Relaxed structures from a DFT study of gaseous GeF4(PH3); name: tetrafluoro(phosphine)germanium

They can include metastable forms and fragments. An ion may have rearranged or come apart. Learned potentials proposed many of the starting structures.

The neutral form of GeF4(PH3) (4 F, 1 Ge, 3 H and 1 P atoms, singlet), relaxed in ωB97X-D3(BJ):
9
pbc="F F F"
Ge -0.635 -0.018 1.099
F 0.881 -0.624 1.661
F -1.647 -1.089 0.198
F -1.49 -0.046 2.59
F -0.752 1.671 0.762
P 0.666 0.02 -1.153
H -0.022 0.452 -2.298
H 1.19 -1.194 -1.626
H 1.81 0.829 -1.234

The cation of GeF4(PH3) (4 F, 1 Ge, 3 H and 1 P atoms, charge +1, doublet), relaxed in ωB97X-D3(BJ):
9
pbc="F F F"
Ge -1.208 1.055 1.259
F -0.216 2.318 1.765
F -0.217 0.069 0.214
F -1.689 0.055 2.523
F -2.493 1.578 0.306
P 1.49 -1.059 -1.284
H 0.695 -0.459 -2.266
H 0.876 -2.185 -0.729
H 2.762 -1.373 -1.788

The anion of GeF4(PH3) (4 F, 1 Ge, 3 H and 1 P atoms, charge -1, doublet), relaxed in ωB97X-D3(BJ):
9
pbc="F F F"
Ge -0.705 -1.557 0.82
F -2.296 -2.474 0.832
F -0.584 -1.485 -0.946
F -1.436 0.012 1.196
F 1.023 -0.961 1.091
P 1.523 1.648 -0.542
H 1.083 0.538 -1.291
H 1.003 2.608 -1.456
H 0.389 1.671 0.295

The neutral form of GeF3(PH3) (3 F, 1 Ge, 3 H and 1 P atoms, doublet), relaxed in ωB97X-D3(BJ):
8
pbc="F F F"
Ge -0.742 -1.067 -0.19
F -0.906 -2.711 -0.749
F -1.982 -0.229 -1.073
F -1.34 -1.14 1.44
P 0.782 1.062 0.17
H 1.845 0.512 0.905
H 1.417 1.154 -1.08
H 0.925 2.418 0.577

The cation of GeF3(PH3) (3 F, 1 Ge, 3 H and 1 P atoms, charge +1, singlet), relaxed in ωB97X-D3(BJ):
8
pbc="F F F"
Ge -0.913 -0.766 -0.072
F -0.255 -2.185 -0.702
F -2.032 -0.041 -1.104
F -1.477 -0.939 1.508
P 0.881 0.741 0.07
H 1.914 0.218 0.857
H 1.405 1.018 -1.199
H 0.476 1.953 0.642

The anion of GeF3(PH3) (3 F, 1 Ge, 3 H and 1 P atoms, charge -1, singlet), relaxed in ωB97X-D3(BJ):
8
pbc="F F F"
Ge -1.723 -1.22 0.965
F -1.93 -0.537 -0.711
F -1.203 0.356 1.715
F -0.02 -1.802 0.669
P 1.661 0.451 -0.679
H 0.446 0.158 -1.333
H 1.042 0.805 0.537
H 1.727 1.788 -1.164
